Relaxed structures from a DFT study of the aqueous half-reaction [CrO3F]⁻ + 2 H2O + 3 H⁺ + 3 e⁻ ⇌ [CrF(OH)3(H2O)2]⁻

They can include metastable forms and fragments. Learned potentials proposed many of the starting structures.

A dissolved species (1 Cr, 1 F, 7 H and 5 O atoms, charge -1, quartet), relaxed in B3LYP-D4 in a continuum of water:
14
pbc="F F F"
Cr -0.125 0.248 -0.073
F 0.684 1.691 -1.091
O -1.723 0.336 -1.144
O 1.759 0.182 0.974
O -0.603 -1.415 0.82
O 0.858 -1.031 -1.511
O -0.791 1.383 1.338
H 2.137 1.061 1.138
H -1.686 1.685 1.13
H -2.359 -0.33 -0.847
H 1.074 -0.532 -2.316
H -1.224 -1.262 1.545
H 1.689 -0.238 1.846
H 0.311 -1.776 -1.808

A dissolved species (1 Cr, 1 F, 5 H and 4 O atoms, charge -1, quartet), relaxed in B3LYP-D4 in a continuum of water:
11
pbc="F F F"
Cr -0.156 0.356 -0.123
F -1.062 0.538 -1.808
O 1.216 0.406 1.219
O -1.174 -1.13 0.441
O -1.047 1.848 0.643
O 1.29 -0.817 -1.242
H 0.905 -1.383 -1.931
H -0.93 -1.392 1.342
H -1.86 2.054 0.159
H 0.97 0.921 2.001
H 1.846 -1.402 -0.701

A dissolved species (1 Cr, 1 F, 7 H and 5 O atoms, charge -1, quartet), relaxed in B3LYP-D4 in a continuum of water:
14
pbc="F F F"
Cr -0.134 -0.033 -0.425
F -0.338 -0.888 -2.11
O -1.433 1.343 -0.79
O 0.176 0.709 1.553
O 1.44 -1.437 0.043
O -1.397 -1.255 0.443
O 1.347 1.128 -0.989
H -0.621 0.658 2.106
H 1.311 -1.891 0.892
H 1.042 1.878 -1.518
H -1.818 -1.834 -0.208
H -2.328 0.993 -0.667
H 2.312 -1.013 0.105
H 0.441 1.644 1.565

A dissolved species (1 Cr, 1 F, 7 H and 5 O atoms, charge -1, quartet), relaxed in B3LYP-D4 in a continuum of water:
14
pbc="F F F"
Cr -0.415 -0.241 -0.113
F -2.004 -0.925 0.673
O -0.937 -0.69 -1.912
O 0.328 0.187 1.873
O 1.393 0.639 -0.837
O -1.12 1.588 -0.166
O 0.612 -1.905 0.071
H 0.27 -2.61 -0.497
H -2.037 1.614 0.14
H 2.152 0.055 -0.675
H -1.544 -0.016 -2.251
H 0.544 1.122 2.023
H 1.622 1.487 -0.423
H 1.135 -0.306 2.095

A dissolved species (1 Cr, 1 F, 7 H and 5 O atoms, charge -1, quartet), relaxed in B3LYP-D4 in a continuum of water:
14
pbc="F F F"
Cr -0.265 0.042 -0.423
F -0.297 -0.52 -2.238
O -1.751 1.254 -0.616
O -0.019 0.638 1.618
O 1.303 -1.4 -0.058
O -1.435 -1.392 0.235
O 1.119 1.383 -0.779
H 0.867 0.978 1.826
H 1.012 -2.115 0.532
H 1.353 1.393 -1.718
H -2.365 -1.236 0.015
H -1.446 2.09 -0.995
H 2.105 -1.035 0.35
H -0.18 -0.081 2.25

A dissolved species with 12 outer waters (1 Cr, 1 F, 31 H and 17 O atoms, charge -1, quartet), relaxed in B3LYP-D4 in a continuum of water:
50
pbc="F F F"
Cr -0.33 0.039 -0.15
F 0.26 1.591 -1.21
O -1.991 -0.001 -1.167
O 1.513 0.176 0.828
O -0.763 -1.612 0.799
O 0.671 -1.184 -1.513
O -1.104 1.18 1.23
H 1.911 1.092 0.857
H -1.97 1.511 0.941
H -2.545 -0.736 -0.865
H 1.255 -0.671 -2.119
H -1.182 -1.42 1.652
H 1.512 -0.156 1.763
H 0.118 -1.789 -2.08
O -1.175 -0.106 3.591
H -0.259 -0.445 3.626
H -1.196 0.409 2.739
O 2.08 0.725 -2.901
H 2.966 0.843 -2.528
H 1.479 1.235 -2.305
O -1.065 3.875 -1.134
H -0.529 3.045 -1.192
H -1.057 4.243 -2.03
O 2.479 2.66 0.964
H 1.68 3.012 1.442
H 3.212 2.742 1.593
O -2.192 -3.347 -0.592
H -2.005 -4.229 -0.237
H -1.655 -2.712 -0.025
O -0.912 -2.797 -2.965
H -1.406 -2.048 -3.372
H -1.446 -3.065 -2.177
O 1.494 -1.026 3.274
H 2.28 -0.995 3.839
H 1.515 -1.905 2.814
O 1.314 -3.127 1.546
H 0.535 -2.599 1.204
H 2.064 -2.838 0.985
O -3.353 2.269 -0.621
H -2.66 2.939 -0.801
H -2.909 1.415 -0.871
O 0.135 3.324 2.11
H -0.347 2.499 1.784
H 0.159 3.239 3.074
O -1.978 -0.37 -3.775
H -2.894 -0.285 -4.075
H -2.001 -0.166 -2.789
O 3.367 -1.781 0.033
H 2.782 -1.013 0.218
H 4.145 -1.638 0.592

A dissolved species with 12 outer waters (1 Cr, 1 F, 31 H and 17 O atoms, charge -1, quartet), relaxed in B3LYP-D4 in a continuum of water:
50
pbc="F F F"
Cr -0.282 0.915 0.142
F 0.455 2.464 -0.763
O -1.97 1.239 -0.779
O 1.613 0.686 1.029
O -0.978 -0.735 0.962
O 0.467 -0.293 -1.378
O -0.773 1.988 1.705
H 1.857 1.562 1.41
H -1.543 2.552 1.518
H -2.611 0.551 -0.547
H 1.112 0.117 -2.019
H -1.452 -0.507 1.775
H 1.616 0.077 1.82
H -0.187 -0.809 -1.927
O -2.702 -2.105 -0.513
H -2.057 -1.607 0.076
H -2.751 -2.999 -0.144
O 1.536 3.193 2.221
H 1.703 3.136 3.173
H 0.597 2.864 2.099
O 2.291 0.708 -3.073
H 3.007 0.062 -3.172
H 2.673 1.442 -2.528
O -1.218 -1.845 -2.782
H -1.818 -2.031 -2.016
H -0.621 -2.629 -2.84
O -2.966 3.451 0.312
H -3.87 3.252 0.595
H -2.653 2.624 -0.16
O -0.65 0.695 4.005
H -0.742 1.23 3.158
H -0.498 1.346 4.706
O 1.548 -0.803 3.276
H 1.179 -1.635 2.905
H 0.766 -0.314 3.632
O 2.946 2.771 -1.407
H 2.009 2.696 -1.08
H 3.495 2.475 -0.666
O 0.433 -2.804 1.712
H -0.153 -2.04 1.401
H -0.166 -3.527 1.949
O 1.88 -2.606 -0.629
H 1.474 -1.74 -0.853
H 1.434 -2.841 0.217
O 0.656 -3.886 -2.722
H 0.308 -4.744 -2.436
H 1.128 -3.519 -1.93
O -1.924 0.891 -3.46
H -1.672 -0.05 -3.491
H -1.928 1.08 -2.482
